Relaxed structures from a DFT study of Ge on Al's site next to a vacancy of Al in AlN (P63mc)

They can include metastable forms, forms that only their symmetry keeps from distorting, and reference structures, such as a clean host or a free molecule. Many lattices were held, and may come from another functional. Learned potentials proposed many of the starting structures, and made any amorphous part.

A supercell with the defect (78 Al, 1 Ge and 80 N atoms, charge -2), relaxed in r2SCAN:
159
Lattice="-12.4285 0 0 6.2142 -5.3817 9.9579 -1.5536 13.4542 0" pbc="T T T"
Al -12.433 1.796 0.024
Al -9.299 1.797 0.014
Al -6.226 1.782 0.021
Al -10.874 4.493 0.01
Al -7.768 4.487 0.007
Al -12.426 7.189 0.02
Al -9.323 7.194 0.019
Al -6.218 7.179 0.006
Al -3.104 7.181 0
Al -1.542 9.847 0.013
Al -7.778 9.871 0.013
Al -4.664 9.867 0.008
Al -6.231 12.545 0.022
Al -3.115 12.557 0.026
Al -10.874 9.85 0.078
Ge -12.417 12.551 0.078
Al -9.307 12.565 0.08
N -4.632 -0.916 1.91
N -1.574 -0.913 1.911
N -11.049 -0.793 1.851
N -7.602 -0.795 1.86
N -9.322 1.807 1.901
N -6.202 1.829 1.911
N -3.108 1.789 1.879
N -0.007 1.825 1.91
N -10.872 4.494 1.906
N -7.764 4.484 1.905
N -4.652 4.492 1.876
N -1.567 4.48 1.875
N -9.294 7.149 1.91
N -0.027 7.145 1.91
N -6.211 7.174 1.905
N -3.11 7.179 1.898
N -10.878 9.664 1.857
N -7.759 9.858 1.904
N -4.66 9.855 1.905
N -1.561 9.861 1.9
Al -10.869 0.896 2.5
Al -7.763 0.867 2.492
Al -4.67 0.884 2.471
Al -1.551 0.891 2.476
Al -9.321 3.589 2.492
Al -6.202 3.596 2.48
Al -3.11 3.578 2.465
Al -0.008 3.605 2.48
Al -10.874 6.299 2.486
Al -7.763 6.274 2.494
Al -4.657 6.277 2.474
Al -1.563 6.267 2.479
Al -9.349 8.989 2.49
Al -6.223 8.972 2.493
Al -3.101 8.97 2.493
Al 0.029 8.979 2.493
Al -7.803 11.673 2.49
Al -4.663 11.651 2.5
Al -1.542 11.656 2.501
N -6.2 -1.798 4.403
N -3.103 -1.797 4.4
N -0.006 -1.793 4.396
N -7.764 0.914 4.401
N -4.658 0.895 4.382
N -1.555 0.897 4.385
N 1.548 0.905 4.396
N -9.323 3.588 4.394
N -6.207 3.597 4.385
N -3.109 3.585 4.374
N -0.003 3.595 4.384
N -7.762 6.272 4.396
N -4.658 6.279 4.378
N -1.562 6.271 4.384
N 1.554 6.279 4.392
N -9.311 8.957 4.402
N -6.212 8.968 4.397
N -3.105 8.97 4.393
N -0.012 8.956 4.4
N -9.324 -1.795 4.831
Al -7.772 -0.9 4.971
Al -4.663 -0.9 4.977
Al -1.55 -0.898 4.98
Al 1.56 -0.9 4.994
Al -9.319 1.783 4.981
Al -6.213 1.794 4.969
Al -3.11 1.79 4.968
Al 0 1.797 4.973
Al -7.765 4.478 4.972
Al -4.656 4.486 4.969
Al -1.558 4.482 4.97
Al 1.552 4.487 4.975
Al -9.321 7.178 4.976
Al -6.211 7.174 4.966
Al -3.105 7.176 4.972
Al -0.005 7.175 4.974
Al -7.778 9.872 4.978
Al -4.658 9.867 4.978
Al -1.541 9.87 4.982
Al 1.553 9.868 4.974
N 3.107 -3.67 6.917
N -6.211 -3.592 6.887
N -3.107 -3.588 6.876
N -0.001 -3.589 6.883
N -7.702 -0.859 6.913
N -4.647 -0.893 6.883
N -1.564 -0.895 6.882
N 1.487 -0.858 6.921
N -6.201 1.808 6.872
N -3.108 1.796 6.87
N -0.01 1.809 6.877
N 3.106 1.797 6.886
N -7.766 4.48 6.87
N -4.656 4.492 6.867
N -1.558 4.482 6.864
N 1.552 4.483 6.877
N -9.313 7.157 6.882
N -6.21 7.172 6.868
N -3.111 7.174 6.87
N -0.009 7.157 6.876
Al 3.109 -1.797 7.249
Al -7.761 6.271 7.441
Al -6.212 8.967 7.441
Al -6.202 -1.789 7.475
Al -3.107 -1.793 7.47
Al -0.011 -1.793 7.484
Al -7.754 0.906 7.474
Al -4.66 0.901 7.47
Al -1.556 0.9 7.468
Al 1.542 0.907 7.479
Al -6.207 3.591 7.467
Al -3.107 3.589 7.467
Al -0.007 3.594 7.469
Al 3.107 3.588 7.466
Al -4.659 6.28 7.46
Al -1.56 6.271 7.468
Al 1.55 6.278 7.469
Al -3.105 8.968 7.47
Al -0.005 8.952 7.481
Al 3.11 8.954 7.479
N 3.108 -1.799 9.296
N -6.22 3.592 9.348
N -3.101 3.595 9.346
N -7.753 6.275 9.35
N -1.56 6.265 9.348
N -4.651 -4.496 9.351
N -1.563 -4.481 9.35
N 1.539 -4.5 9.381
N 4.677 -4.498 9.382
N -6.197 -1.803 9.376
N -3.111 -1.794 9.371
N -0.012 -1.801 9.38
N -4.659 0.905 9.373
N -1.556 0.9 9.368
N 1.552 0.912 9.378
N 4.664 0.911 9.373
N -0.001 3.591 9.369
N 3.108 3.599 9.366
N -4.674 6.286 9.366
N 1.557 6.277 9.368
Al 3.102 -3.577 9.92
Al 1.569 -0.908 9.914
Al 4.645 -0.905 9.914
